Relaxed structures from a DFT study of these cases:
- N on C's site with added H near the interface of SiO2 on 4H-SiC(11-20)
- N on C's site near the interface of SiO2 on 4H-SiC(11-20)

They can include metastable forms and reference structures, such as a clean host or a free molecule. Learned potentials proposed many of the starting structures, and made any amorphous part.

A periodic cell (C79H5NO57Si106), relaxed in r2SCAN:
248
Lattice="10.6618 0 0 0 10.0772 0 0.455 0.5969 26.1351" pbc="T T T"
C 8.104 2.118 0.519
Si 2.804 0.16 0.618
C 2.823 2.082 0.584
C 6.42 9.523 0.614
Si 8.12 0.216 0.71
Si 4.572 5.192 0.716
C 4.552 7.082 0.659
C 10.05 7.226 0.737
Si 6.343 7.628 0.66
Si 1.019 2.638 0.766
Si 6.33 2.728 0.764
C 0.933 4.534 0.774
C 6.337 4.6 0.81
Si 9.921 5.357 0.78
C 1.086 9.518 0.753
Si 1.175 7.673 0.885
Si 9.02 2.734 2.133
Si 0.126 0.176 2.221
Si 5.448 0.154 2.159
Si 3.697 2.673 2.183
C 3.684 4.556 2.235
C 7.27 7.112 2.219
Si 3.719 7.717 2.249
Si 9.046 7.775 2.231
C 3.674 9.62 2.193
C 9.014 9.663 2.226
C 5.461 2.042 2.254
C 0.119 2.06 2.259
C 9.027 4.625 2.263
Si 1.911 5.167 2.284
Si 7.249 5.228 2.303
C 1.982 7.037 2.369
Si 2.8 0.171 3.746
C 2.793 2.063 3.737
C 8.133 2.092 3.716
C 6.357 9.62 3.722
Si 8.127 0.199 3.755
Si 1.011 2.684 3.791
Si 6.35 2.686 3.779
C 1.016 4.566 3.814
C 6.349 4.576 3.808
Si 4.577 5.203 3.778
Si 9.91 5.217 3.802
C 4.611 7.103 3.776
C 9.915 7.119 3.781
Si 1.036 7.723 3.821
Si 6.379 7.736 3.763
C 1.027 9.613 3.762
Si 0.133 0.172 5.306
Si 5.464 0.171 5.282
C 0.127 2.063 5.322
C 5.463 2.064 5.312
Si 3.684 2.687 5.29
Si 9.016 2.698 5.289
C 3.687 4.577 5.312
C 9.018 4.585 5.327
Si 1.912 5.206 5.336
Si 7.242 5.212 5.332
C 1.922 7.102 5.347
C 7.252 7.109 5.309
Si 3.699 7.727 5.311
Si 9.024 7.738 5.315
C 3.688 9.616 5.292
C 9.013 9.629 5.298
Si 2.797 0.17 6.836
Si 8.127 0.178 6.839
C 2.794 2.064 6.831
C 8.125 2.071 6.834
Si 4.576 5.207 6.85
C 4.584 7.103 6.85
Si 6.359 7.732 6.843
C 1.02 9.619 6.849
C 6.35 9.62 6.83
Si 1.016 2.691 6.861
Si 6.348 2.691 6.852
C 1.022 4.579 6.867
C 6.352 4.58 6.862
Si 9.91 5.213 6.859
C 9.913 7.11 6.853
Si 1.028 7.731 6.869
C 5.456 2.067 8.392
C 10.787 2.071 8.403
Si 3.677 2.688 8.375
Si 9.012 2.696 8.383
C 3.685 4.578 8.38
C 9.02 4.583 8.389
Si 1.908 5.207 8.408
Si 7.247 5.211 8.393
C 1.917 7.106 8.402
C 7.25 7.108 8.381
Si 3.691 7.726 8.383
Si 9.025 7.734 8.388
C 3.684 9.613 8.379
C 9.013 9.623 8.38
Si 5.459 10.251 8.375
Si 10.79 10.255 8.389
C 2.782 2.053 9.904
C 8.116 2.07 9.922
Si 6.342 2.693 9.937
C 1.025 4.587 9.947
C 6.359 4.58 9.926
Si 4.585 5.19 9.916
Si 9.912 5.21 9.926
C 4.594 7.095 9.924
C 9.916 7.109 9.927
Si 1.03 7.735 9.934
Si 6.366 7.736 9.91
C 1.009 9.624 9.932
C 6.344 9.623 9.917
Si 2.785 10.244 9.916
Si 8.122 10.255 9.917
Si 1.008 2.7 9.952
Si 3.671 2.676 11.43
C 3.706 4.536 11.414
C 7.256 7.112 11.448
Si 3.698 7.732 11.421
C 5.446 2.069 11.484
C 10.763 2.081 11.508
Si 8.993 2.702 11.464
C 9.008 4.589 11.452
Si 1.946 5.211 11.507
Si 7.225 5.21 11.474
C 1.94 7.115 11.468
Si 9.043 7.742 11.464
C 3.684 9.604 11.467
C 9 9.63 11.458
Si 5.448 10.264 11.456
Si 10.776 10.266 11.473
C 2.738 2.045 12.923
N 4.676 7.119 12.914
C 8.067 2.071 13
Si 6.307 2.727 13.046
C 1.036 4.597 13.026
C 6.306 4.626 13.021
Si 4.426 5.169 13.041
Si 9.933 5.226 12.965
C 9.948 7.117 13.001
Si 1.066 7.758 13.018
Si 6.407 7.766 12.957
C 0.992 9.633 13.012
C 6.305 9.634 12.99
Si 8.084 10.248 12.992
Si 2.756 10.251 12.994
Si 1.006 2.728 13.06
H 2.953 5.833 13.096
Si 8.966 2.751 14.449
Si 3.841 7.717 14.402
Si 3.567 2.574 14.472
C 9.016 4.627 14.476
Si 2.042 5.346 14.511
Si 7.259 5.301 14.494
C 7.25 7.167 14.496
C 2.072 7.252 14.541
Si 9.019 7.709 14.524
C 3.735 9.545 14.472
C 8.986 9.567 14.472
Si 10.694 10.236 14.519
C 5.369 2.038 14.585
C 10.711 2.048 14.587
Si 5.462 10.235 14.586
C 3.744 4.438 14.673
H 8.496 9.942 15.379
H 2.87 2.004 15.643
O 0.972 5.095 15.75
O 4.773 7.25 15.678
O 3.097 9.463 15.814
O 6.194 9.465 15.843
O 5.529 2.656 15.91
O 6.432 5.007 15.873
Si 10.039 5.33 15.892
O 9.692 6.942 15.85
O 0.58 9.513 15.879
O 0.344 2.443 15.992
O 8.456 2.359 15.976
Si 5.008 4.236 16.03
Si 6.3 7.82 15.972
Si 1.782 8.43 15.971
Si 9.696 2.827 16.945
O 9.637 4.449 17.209
O 6.923 7.479 17.433
O 1.662 7.622 17.352
O 4.384 4.597 17.463
O 9.68 2.087 18.347
Si 7.164 8.114 18.923
Si 4.571 4.257 19.018
Si 1.74 7.781 18.954
O 8.613 8.855 18.97
O 3.325 8.004 19.221
O 5.861 9.057 19.152
O 4.045 2.776 19.301
O 6.136 4.323 19.389
O 0.642 8.907 19.364
O 3.681 10.403 19.633
O 1.406 6.457 19.835
Si 9.319 2.108 19.917
O 3.745 5.281 19.928
Si 4.41 9.008 19.861
Si 9.84 9.196 20
O 1.721 2.011 20.246
O 7.767 2.436 20.175
O 7.194 7.073 20.154
Si 3.307 1.73 20.253
O 9.696 0.652 20.456
O 10.168 3.199 20.748
Si 6.888 3.686 20.674
Si 2.463 5.694 20.811
Si 0.992 2.977 21.318
O 1.732 4.406 21.434
O 7.756 4.857 21.351
O 9.725 8.39 21.387
O 4.61 8.636 21.419
Si 7.179 6.34 21.598
O 3.721 1.768 21.811
O 5.811 3.242 21.771
O 3.018 6.614 22.029
O 5.66 6.341 22.171
Si 4.417 7.358 22.391
Si 5.002 2.197 22.677
O 8.11 6.999 22.745
O 1.017 2.285 22.794
Si 8.993 8.348 22.819
O 5.905 0.913 22.988
O 8.001 9.579 23.129
Si 7.199 0.659 23.922
O 8.08 2.025 23.927
O 4.421 7.887 23.914
O 4.535 2.889 24.047
O 10.045 3.771 24.047
O 10.139 8.276 23.966
Si 0.861 3.126 24.165
O 2.226 4.017 24.342
O 7.594 4.561 24.433
Si 8.646 3.303 24.743
Si 3.64 3.665 25.125
Si 3.966 8.351 25.381
Si 10.306 8.98 25.404
O 6.479 10.47 25.38
O 4.319 5.095 25.529
Si 7.769 5.796 25.501
O 7.45 7.421 25.464
O 0.972 9.955 25.525
O 3.875 9.991 25.48
O 9.152 10.115 25.524
O 0.759 2.449 25.638
H 6.016 2.883 25.736
O 9.379 5.653 25.677
O 2.477 7.743 25.703
H 1.914 5.528 26.038

A periodic cell (C79H5NO57Si106, charge +2), relaxed in r2SCAN:
248
Lattice="10.6618 0 0 0 10.0772 0 0.455 0.5969 26.1351" pbc="T T T"
C 8.106 2.129 0.512
Si 2.82 0.181 0.597
C 2.833 2.096 0.57
C 4.56 7.096 0.636
Si 6.355 7.638 0.646
C 6.423 9.539 0.616
Si 8.135 0.236 0.706
Si 6.336 2.746 0.747
Si 4.577 5.205 0.684
C 10.061 7.236 0.732
C 1.094 9.53 0.735
Si 1.03 2.651 0.751
C 0.944 4.548 0.764
C 6.345 4.617 0.795
Si 9.93 5.366 0.759
Si 1.184 7.676 0.874
Si 9.033 2.745 2.117
Si 0.141 0.19 2.218
Si 5.468 0.172 2.157
C 5.476 2.058 2.246
Si 3.71 2.688 2.162
C 3.7 4.572 2.221
C 7.288 7.126 2.208
Si 3.74 7.731 2.226
Si 9.063 7.787 2.222
C 3.69 9.634 2.176
C 9.032 9.676 2.222
C 0.135 2.073 2.256
C 9.041 4.636 2.252
Si 1.925 5.18 2.266
Si 7.261 5.242 2.281
C 2.003 7.052 2.36
Si 2.829 0.188 3.733
C 2.817 2.078 3.729
C 8.155 2.106 3.712
C 6.381 9.633 3.716
Si 8.152 0.215 3.752
Si 1.036 2.699 3.78
Si 6.372 2.702 3.764
C 1.04 4.58 3.807
C 6.371 4.59 3.799
Si 4.598 5.219 3.756
Si 9.932 5.23 3.785
C 4.635 7.117 3.755
C 9.941 7.13 3.77
Si 1.063 7.736 3.815
Si 6.404 7.749 3.75
C 1.054 9.626 3.751
Si 0.167 0.188 5.302
Si 5.496 0.186 5.275
C 0.158 2.076 5.321
C 5.494 2.077 5.306
Si 3.715 2.704 5.274
Si 9.047 2.713 5.277
C 3.718 4.591 5.304
C 9.049 4.597 5.321
Si 1.944 5.223 5.322
Si 7.272 5.227 5.314
C 1.956 7.116 5.34
C 7.287 7.121 5.294
Si 3.734 7.742 5.292
Si 9.058 7.751 5.305
C 3.722 9.63 5.275
C 9.048 9.641 5.287
Si 2.839 0.188 6.82
Si 8.169 0.192 6.833
C 2.833 2.08 6.824
C 8.165 2.083 6.832
Si 6.388 2.707 6.837
Si 4.617 5.226 6.834
Si 9.95 5.23 6.845
C 4.627 7.118 6.823
C 9.957 7.123 6.84
Si 6.402 7.745 6.83
C 1.063 9.633 6.841
C 6.395 9.632 6.817
Si 1.057 2.707 6.851
C 1.062 4.593 6.865
C 6.392 4.593 6.855
Si 1.071 7.746 6.866
C 3.735 9.632 8.35
C 0.173 2.083 8.405
C 5.503 2.08 8.383
Si 3.726 2.707 8.358
Si 9.061 2.711 8.371
C 3.735 4.592 8.38
C 9.068 4.596 8.385
Si 1.962 5.228 8.393
Si 7.293 5.23 8.378
C 1.969 7.122 8.402
C 7.304 7.121 8.364
Si 3.744 7.746 8.358
Si 9.08 7.747 8.379
C 9.067 9.635 8.367
Si 0.179 10.267 8.389
Si 5.508 10.265 8.362
C 2.841 2.077 9.898
C 8.171 2.083 9.919
Si 1.065 2.712 9.943
Si 6.397 2.712 9.916
C 1.083 4.597 9.943
C 6.41 4.595 9.925
Si 4.635 5.23 9.908
Si 9.971 5.229 9.912
C 4.645 7.119 9.875
C 9.988 7.121 9.912
Si 6.423 7.747 9.897
C 1.075 9.639 9.929
C 6.406 9.636 9.897
Si 2.853 10.256 9.894
Si 8.182 10.267 9.907
Si 1.101 7.748 9.951
Si 3.722 2.718 11.418
Si 7.316 5.235 11.447
C 7.343 7.126 11.424
Si 3.789 7.709 11.426
Si 9.116 7.753 11.446
C 3.741 9.611 11.417
C 9.082 9.64 11.433
Si 5.505 10.271 11.435
C 5.497 2.088 11.471
C 10.832 2.097 11.521
Si 9.057 2.714 11.453
C 3.754 4.601 11.462
C 9.089 4.596 11.45
Si 1.982 5.232 11.482
C 2.011 7.122 11.508
Si 10.852 10.273 11.483
N 4.783 7.014 12.741
C 2.801 2.057 12.911
Si 6.414 7.728 12.928
C 6.402 9.631 12.947
C 8.134 2.06 12.998
Si 6.382 2.736 13
C 6.425 4.612 13.012
Si 10.005 5.248 12.97
Si 4.658 5.255 12.986
C 10.014 7.13 12.984
C 1.07 9.637 13.027
Si 8.166 10.236 12.966
Si 2.833 10.261 12.957
Si 1.068 2.751 13.073
C 1.138 4.642 13.055
Si 1.147 7.763 13.082
H 4.272 8.764 13.558
C 3.916 9.529 14.255
Si 3.618 2.661 14.418
Si 9.026 2.741 14.457
C 9.086 4.62 14.479
Si 7.339 5.309 14.504
C 7.295 7.166 14.477
Si 9.062 7.707 14.484
C 9.052 9.563 14.451
Si 10.774 10.209 14.549
Si 5.577 10.253 14.545
C 10.782 2.034 14.616
C 5.426 2.069 14.58
C 3.796 4.561 14.571
Si 2.051 5.364 14.617
C 2.018 7.242 14.696
Si 3.533 8.164 15.372
H 8.559 9.939 15.356
H 2.948 2.139 15.629
O 5.547 2.725 15.841
O 1.007 4.998 15.814
O 9.77 6.93 15.799
O 4.857 7.309 15.792
O 6.292 9.492 15.811
O 6.484 5.022 15.872
Si 10.07 5.302 15.926
O 0.574 9.485 15.938
O 8.499 2.339 15.97
O 0.379 2.416 16.012
Si 5.021 4.338 16.001
Si 6.398 7.843 15.979
Si 1.347 8.104 16.317
O 2.835 8.682 16.73
Si 9.723 2.796 16.975
O 9.637 4.422 17.223
O 4.321 4.591 17.409
O 7.071 7.484 17.404
O 0.934 7.257 17.631
O 9.73 2.056 18.371
Si 7.045 8.094 18.93
Si 4.404 4.29 19.004
O 5.572 8.767 18.998
O 8.367 9.034 19.056
Si 1.359 7.683 19.154
O 3.913 2.794 19.278
O 2.943 7.973 19.284
O 5.952 4.43 19.421
O 0.404 8.956 19.448
O 3.644 10.384 19.55
O 3.481 5.321 19.809
Si 4.163 8.897 19.789
Si 9.257 2.169 19.921
O 7.706 2.569 19.986
Si 9.616 9.287 20.08
Si 3.234 1.682 20.215
O 1.118 6.449 20.173
O 7.182 7.087 20.176
O 1.638 1.918 20.262
O 9.517 0.732 20.569
Si 6.795 3.732 20.616
O 10.131 3.218 20.775
Si 2.33 5.648 20.905
Si 0.943 2.894 21.347
O 7.692 4.853 21.334
O 9.548 8.418 21.421
O 4.443 8.572 21.35
O 1.745 4.282 21.506
Si 7.14 6.336 21.611
O 5.783 3.182 21.722
O 3.682 1.719 21.768
O 2.987 6.501 22.116
O 5.613 6.338 22.153
Si 4.354 7.329 22.378
Si 4.951 2.17 22.636
O 0.967 2.201 22.826
O 8.053 6.949 22.804
Si 8.904 8.32 22.879
O 5.842 0.889 23.001
O 7.909 9.531 23.224
Si 7.135 0.668 23.932
O 8.04 2.018 23.921
O 4.413 7.909 23.887
O 4.51 2.895 24.004
O 10.033 3.756 24.041
O 10.106 8.268 23.974
Si 0.842 3.095 24.164
O 2.199 3.999 24.342
O 7.587 4.562 24.425
Si 8.629 3.297 24.716
Si 3.633 3.672 25.091
Si 3.968 8.366 25.352
Si 10.303 8.982 25.397
O 6.457 10.518 25.418
O 4.316 5.101 25.509
Si 7.779 5.807 25.473
O 7.468 7.436 25.461
O 0.98 9.965 25.528
O 3.871 10.005 25.461
O 9.173 10.135 25.532
O 0.745 2.447 25.654
H 6.013 2.905 25.723
O 9.388 5.665 25.66
O 2.482 7.755 25.694
H 1.922 5.537 26.024

A periodic cell (C79H5NO57Si106, charge -2), relaxed in r2SCAN:
248
Lattice="10.6618 0 0 0 10.0772 0 0.455 0.5969 26.1351" pbc="T T T"
C 8.103 2.116 0.519
Si 2.814 0.158 0.625
C 2.83 2.08 0.589
C 4.56 7.076 0.641
C 6.421 9.528 0.624
Si 8.126 0.213 0.722
Si 4.577 5.189 0.714
C 10.061 7.224 0.729
Si 6.349 7.633 0.664
C 1.095 9.515 0.739
Si 1.031 2.641 0.791
Si 6.331 2.73 0.78
C 0.944 4.534 0.77
C 6.344 4.601 0.812
Si 9.932 5.354 0.783
Si 1.186 7.67 0.882
Si 9.035 2.736 2.144
Si 5.46 0.143 2.166
Si 0.148 0.177 2.222
Si 3.707 2.674 2.196
C 3.695 4.555 2.231
C 7.289 7.111 2.203
Si 3.743 7.722 2.245
Si 9.062 7.776 2.23
C 3.689 9.62 2.183
C 9.031 9.664 2.223
C 5.471 2.04 2.263
C 0.133 2.06 2.273
C 9.044 4.624 2.259
Si 1.922 5.167 2.287
Si 7.266 5.231 2.307
C 1.999 7.036 2.358
Si 2.819 0.171 3.737
C 2.812 2.065 3.747
C 8.153 2.095 3.723
Si 6.398 7.744 3.746
C 1.049 9.614 3.749
C 6.379 9.624 3.717
Si 8.147 0.205 3.767
Si 1.034 2.688 3.807
Si 6.372 2.692 3.787
C 1.035 4.568 3.816
C 6.375 4.58 3.804
Si 4.604 5.207 3.775
Si 9.93 5.222 3.799
C 4.634 7.103 3.758
C 9.937 7.119 3.766
Si 1.058 7.729 3.821
Si 0.164 0.167 5.304
Si 5.499 0.182 5.286
C 0.153 2.063 5.335
C 5.49 2.072 5.321
Si 3.714 2.694 5.296
Si 9.044 2.703 5.301
C 3.723 4.581 5.306
C 9.047 4.588 5.325
Si 1.949 5.212 5.334
Si 7.272 5.221 5.325
C 1.955 7.104 5.334
C 7.285 7.114 5.285
Si 3.729 7.736 5.293
Si 9.059 7.746 5.307
C 3.72 9.624 5.277
C 9.049 9.633 5.288
Si 2.84 0.182 6.827
Si 8.165 0.179 6.826
C 2.829 2.075 6.839
C 8.158 2.075 6.844
Si 4.619 5.221 6.837
C 4.626 7.112 6.817
C 9.955 7.113 6.835
Si 6.403 7.743 6.825
C 1.063 9.627 6.841
C 6.394 9.627 6.813
Si 1.053 2.7 6.867
Si 6.385 2.7 6.858
C 1.068 4.587 6.866
C 6.392 4.587 6.86
Si 9.955 5.218 6.851
Si 1.067 7.742 6.856
C 0.169 2.08 8.417
C 5.497 2.074 8.396
Si 3.724 2.701 8.378
Si 9.056 2.706 8.382
C 3.736 4.587 8.382
C 9.075 4.591 8.384
Si 1.964 5.223 8.393
Si 7.3 5.223 8.384
C 1.97 7.117 8.392
C 7.303 7.115 8.354
Si 3.745 7.746 8.353
Si 9.076 7.745 8.367
C 3.736 9.629 8.35
C 9.067 9.633 8.367
Si 0.181 10.264 8.39
Si 5.506 10.255 8.354
C 2.836 2.073 9.914
C 8.166 2.082 9.929
Si 6.391 2.709 9.927
C 1.085 4.594 9.946
C 6.418 4.594 9.924
Si 4.642 5.221 9.906
Si 9.971 5.227 9.905
C 4.646 7.114 9.87
C 9.99 7.118 9.901
Si 1.105 7.748 9.937
Si 6.422 7.748 9.876
C 1.082 9.635 9.924
C 6.406 9.636 9.894
Si 2.857 10.247 9.887
Si 8.185 10.264 9.901
Si 1.065 2.705 9.956
Si 3.726 2.714 11.428
C 9.091 4.593 11.448
Si 7.319 5.234 11.437
C 7.344 7.126 11.41
Si 3.787 7.713 11.412
Si 9.114 7.757 11.425
C 3.745 9.613 11.419
C 9.089 9.639 11.427
Si 5.509 10.278 11.43
C 5.495 2.093 11.483
C 10.825 2.094 11.526
Si 9.056 2.707 11.46
C 3.759 4.603 11.46
Si 1.99 5.228 11.479
C 2.011 7.121 11.501
Si 10.851 10.27 11.463
N 4.786 7.019 12.738
C 2.79 2.061 12.914
Si 6.421 7.736 12.903
C 6.411 9.633 12.94
Si 8.168 10.232 12.942
Si 2.834 10.263 12.948
C 8.131 2.062 12.996
Si 6.381 2.725 13.025
C 6.427 4.615 13.01
Si 10.006 5.24 12.955
Si 4.658 5.256 12.976
C 10.014 7.124 12.97
C 1.072 9.638 13.021
Si 1.067 2.743 13.072
C 1.14 4.642 13.054
Si 1.142 7.765 13.056
H 4.277 8.773 13.553
C 3.913 9.53 14.256
Si 3.632 2.639 14.415
Si 9.022 2.735 14.441
C 9.057 9.564 14.44
C 5.414 2.076 14.549
C 9.082 4.62 14.476
Si 7.329 5.311 14.491
C 7.297 7.168 14.465
Si 9.059 7.713 14.452
Si 10.769 10.212 14.53
Si 5.561 10.268 14.508
C 10.77 2.035 14.614
C 3.793 4.561 14.567
Si 2.053 5.356 14.593
C 2.012 7.235 14.683
Si 3.523 8.165 15.343
H 8.554 9.936 15.34
H 2.938 2.153 15.628
O 1.009 5.002 15.811
O 9.778 6.939 15.787
O 4.852 7.323 15.798
O 6.287 9.508 15.795
O 5.52 2.73 15.878
O 6.474 5.047 15.872
Si 10.071 5.305 15.895
Si 6.392 7.862 15.936
O 0.571 9.484 15.934
O 0.378 2.411 16.037
O 8.489 2.354 15.975
Si 5.025 4.319 15.977
Si 1.333 8.088 16.272
O 2.82 8.652 16.723
Si 9.718 2.814 16.954
O 9.643 4.44 17.218
O 4.335 4.617 17.407
O 7.06 7.519 17.389
O 0.923 7.265 17.623
O 9.699 2.096 18.377
Si 7.051 8.111 18.904
Si 4.416 4.3 18.979
O 5.587 8.802 19.029
Si 1.37 7.692 19.122
O 8.378 9.047 19.063
O 3.907 2.813 19.287
O 2.954 7.983 19.284
O 5.962 4.415 19.422
O 0.422 8.965 19.453
O 3.637 10.399 19.549
O 3.509 5.332 19.812
Si 4.165 8.915 19.791
Si 9.258 2.183 19.924
O 7.701 2.555 20.052
O 7.191 7.086 20.142
Si 9.632 9.295 20.079
Si 3.239 1.698 20.223
O 1.135 6.457 20.152
O 1.642 1.927 20.279
O 9.542 0.743 20.561
Si 6.785 3.738 20.639
O 10.135 3.229 20.784
Si 2.345 5.661 20.89
O 7.686 4.871 21.33
Si 0.945 2.907 21.363
O 9.568 8.43 21.422
O 4.423 8.599 21.358
O 1.752 4.296 21.488
Si 7.137 6.36 21.589
O 5.756 3.224 21.744
O 3.7 1.717 21.769
O 5.606 6.367 22.116
O 2.986 6.518 22.105
Si 4.349 7.351 22.388
Si 4.956 2.179 22.66
O 0.974 2.217 22.834
O 8.047 6.977 22.77
Si 8.909 8.338 22.882
O 5.876 0.913 22.983
O 7.917 9.558 23.186
Si 7.157 0.682 23.948
O 8.057 2.035 23.911
O 4.41 7.912 23.891
O 4.496 2.88 24.021
O 10.039 3.75 24.05
O 10.099 8.27 23.974
Si 0.848 3.097 24.195
O 2.213 3.989 24.337
O 7.599 4.565 24.43
Si 8.636 3.299 24.758
Si 3.632 3.657 25.134
Si 3.97 8.353 25.381
Si 10.303 8.981 25.414
O 6.463 10.515 25.402
O 4.322 5.088 25.515
Si 7.776 5.794 25.511
O 7.459 7.419 25.458
O 0.974 9.949 25.502
O 3.875 9.99 25.469
O 9.152 10.123 25.521
O 0.753 2.443 25.669
H 6.013 2.912 25.741
O 9.388 5.65 25.673
O 2.481 7.74 25.688
H 1.931 5.523 26.037

A periodic cell (C79H5NO57Si106), relaxed in r2SCAN:
248
Lattice="10.6618 0 0 0 10.0772 0 0.455 0.5969 26.1351" pbc="T T T"
C 8.111 2.125 0.512
Si 2.819 0.167 0.609
C 2.836 2.088 0.575
C 4.566 7.089 0.64
C 6.43 9.534 0.625
Si 8.132 0.226 0.712
Si 4.583 5.197 0.697
C 10.066 7.233 0.735
Si 6.358 7.637 0.654
C 1.1 9.524 0.745
Si 1.033 2.646 0.764
Si 6.34 2.74 0.757
C 0.949 4.543 0.767
C 6.351 4.612 0.801
Si 9.936 5.364 0.77
Si 1.19 7.68 0.877
Si 9.037 2.744 2.126
Si 0.145 0.186 2.215
Si 5.466 0.164 2.162
C 5.478 2.053 2.247
Si 3.714 2.682 2.173
C 3.703 4.566 2.223
C 7.289 7.123 2.21
Si 3.738 7.726 2.236
Si 9.066 7.785 2.225
C 3.693 9.63 2.183
C 9.034 9.673 2.221
C 0.137 2.07 2.258
C 9.045 4.635 2.254
Si 1.93 5.177 2.275
Si 7.266 5.239 2.293
C 2.003 7.047 2.36
Si 2.823 0.183 3.737
Si 8.151 0.211 3.75
C 2.815 2.076 3.73
C 8.155 2.104 3.71
C 6.38 9.632 3.718
Si 1.034 2.696 3.787
Si 6.373 2.699 3.77
C 1.039 4.578 3.807
C 6.371 4.589 3.799
Si 4.6 5.215 3.766
Si 9.932 5.229 3.792
C 4.634 7.115 3.76
C 9.938 7.13 3.772
Si 1.059 7.735 3.814
Si 6.402 7.748 3.754
C 1.051 9.624 3.753
Si 0.161 0.185 5.3
Si 5.491 0.185 5.275
C 0.155 2.076 5.319
C 5.489 2.078 5.304
Si 3.711 2.701 5.281
Si 9.043 2.711 5.28
C 3.713 4.592 5.304
C 9.044 4.598 5.317
Si 1.939 5.221 5.327
Si 7.268 5.226 5.321
C 1.949 7.116 5.339
C 7.28 7.122 5.296
Si 3.726 7.742 5.297
Si 9.051 7.752 5.304
C 3.716 9.631 5.279
C 9.042 9.642 5.287
Si 2.831 0.188 6.826
Si 8.161 0.192 6.828
C 2.826 2.082 6.824
C 8.157 2.086 6.826
Si 6.379 2.708 6.842
Si 4.608 5.226 6.842
Si 9.94 5.229 6.847
C 4.615 7.121 6.831
C 9.945 7.125 6.838
Si 6.39 7.748 6.83
C 1.053 9.634 6.84
C 6.384 9.636 6.817
Si 1.048 2.705 6.855
C 1.052 4.594 6.862
C 6.383 4.596 6.853
Si 1.06 7.746 6.863
Si 5.497 0.192 8.36
C 0.162 2.085 8.4
C 5.493 2.087 8.379
Si 3.715 2.707 8.367
Si 9.048 2.711 8.373
C 3.722 4.596 8.38
C 9.053 4.599 8.379
Si 1.948 5.227 8.395
Si 7.277 5.231 8.382
C 1.953 7.123 8.398
C 7.285 7.126 8.367
Si 3.728 7.75 8.368
Si 9.062 7.75 8.372
C 3.721 9.637 8.361
C 9.053 9.639 8.364
Si 0.169 10.267 8.385
C 2.83 2.082 9.901
C 8.155 2.088 9.91
Si 1.054 2.708 9.946
Si 6.379 2.715 9.921
C 1.064 4.598 9.936
C 6.391 4.604 9.921
Si 4.615 5.237 9.916
Si 9.951 5.229 9.909
C 4.617 7.129 9.894
C 9.964 7.124 9.905
Si 1.08 7.75 9.941
Si 6.393 7.757 9.897
C 1.063 9.64 9.926
C 6.387 9.646 9.894
Si 2.842 10.258 9.915
Si 8.165 10.272 9.898
Si 3.707 2.719 11.434
Si 9.043 2.71 11.447
C 9.061 4.598 11.438
Si 7.288 5.25 11.445
C 7.299 7.142 11.429
Si 9.069 7.761 11.423
C 9.068 9.645 11.424
Si 5.489 10.281 11.431
C 5.485 2.102 11.467
C 10.812 2.095 11.507
C 3.734 4.611 11.462
Si 1.961 5.227 11.476
C 1.983 7.122 11.5
Si 3.767 7.73 11.462
C 3.729 9.617 11.451
Si 10.841 10.274 11.471
N 4.739 7.033 12.782
C 2.776 2.064 12.903
C 9.958 7.122 12.949
Si 6.357 7.761 12.936
C 6.388 9.649 12.934
Si 8.148 10.246 12.946
C 8.124 2.074 12.978
Si 6.378 2.758 13.005
C 1.097 4.622 13.034
C 6.406 4.642 13.004
Si 9.968 5.238 12.952
Si 4.632 5.267 12.99
Si 1.058 7.763 13.017
C 1.061 9.633 13.016
Si 2.844 10.251 13.014
Si 1.056 2.728 13.063
H 2.935 7.487 14.316
Si 3.626 2.633 14.414
Si 9.007 2.732 14.442
Si 9.045 7.719 14.45
C 9.046 9.569 14.434
C 3.849 9.766 14.424
C 5.428 2.129 14.516
C 9.048 4.621 14.472
Si 7.3 5.331 14.498
C 7.278 7.193 14.474
Si 10.765 10.205 14.526
Si 5.544 10.316 14.477
C 10.757 2.03 14.605
C 3.767 4.574 14.561
Si 2.006 5.296 14.579
C 1.914 7.175 14.615
H 8.55 9.946 15.336
H 2.929 2.219 15.645
Si 3.847 8.654 15.688
O 5.542 2.76 15.843
O 0.974 4.974 15.801
O 9.788 6.936 15.757
O 6.309 9.572 15.774
O 6.425 5.103 15.868
Si 10.042 5.296 15.898
O 0.591 9.436 15.894
O 8.473 2.343 15.964
O 0.359 2.403 16.025
Si 4.998 4.332 15.981
O 4.908 7.489 16.037
Si 6.492 7.928 15.983
Si 1.371 8.055 16.241
O 2.779 8.68 16.843
Si 9.7 2.8 16.956
O 9.609 4.43 17.211
O 4.32 4.606 17.412
O 7.212 7.598 17.398
O 0.967 7.206 17.574
O 9.693 2.079 18.37
Si 7.076 8.134 18.937
Si 4.439 4.281 18.985
O 5.566 8.737 18.986
Si 1.365 7.639 19.099
O 8.344 9.128 19.145
O 3.931 2.792 19.28
O 2.94 7.958 19.309
O 5.995 4.382 19.4
O 0.39 8.897 19.401
O 3.657 10.375 19.533
O 3.554 5.321 19.828
Si 4.165 8.886 19.792
Si 9.291 2.179 19.933
O 7.731 2.526 20.081
O 1.143 6.398 20.121
Si 9.654 9.305 20.099
Si 3.256 1.676 20.21
O 7.214 7.086 20.152
O 1.661 1.912 20.265
O 9.64 0.756 20.579
Si 6.808 3.719 20.634
O 10.171 3.249 20.76
Si 2.368 5.643 20.884
Si 0.973 2.901 21.346
O 7.697 4.86 21.33
O 9.599 8.437 21.441
O 4.456 8.589 21.355
O 1.8 4.274 21.496
Si 7.153 6.348 21.594
O 5.767 3.212 21.735
O 3.71 1.694 21.76
O 5.623 6.357 22.128
O 2.992 6.522 22.096
Si 4.362 7.34 22.381
Si 4.961 2.17 22.645
O 0.982 2.213 22.824
O 8.065 6.966 22.778
Si 8.921 8.331 22.886
O 5.872 0.903 22.994
O 7.923 9.544 23.207
Si 7.156 0.673 23.945
O 8.055 2.027 23.919
O 4.417 7.907 23.889
O 4.5 2.884 24.007
O 10.042 3.755 24.041
O 10.109 8.263 23.987
Si 0.851 3.099 24.173
O 2.21 4 24.341
O 7.601 4.566 24.427
Si 8.641 3.299 24.736
Si 3.637 3.664 25.109
Si 3.974 8.36 25.365
Si 10.311 8.987 25.41
O 6.461 10.511 25.412
O 4.328 5.092 25.511
Si 7.786 5.803 25.492
O 7.47 7.43 25.46
O 0.983 9.957 25.516
O 3.878 9.998 25.465
O 9.164 10.129 25.526
O 0.753 2.446 25.655
H 6.019 2.908 25.727
O 9.396 5.66 25.665
O 2.488 7.747 25.694
H 1.93 5.533 26.029
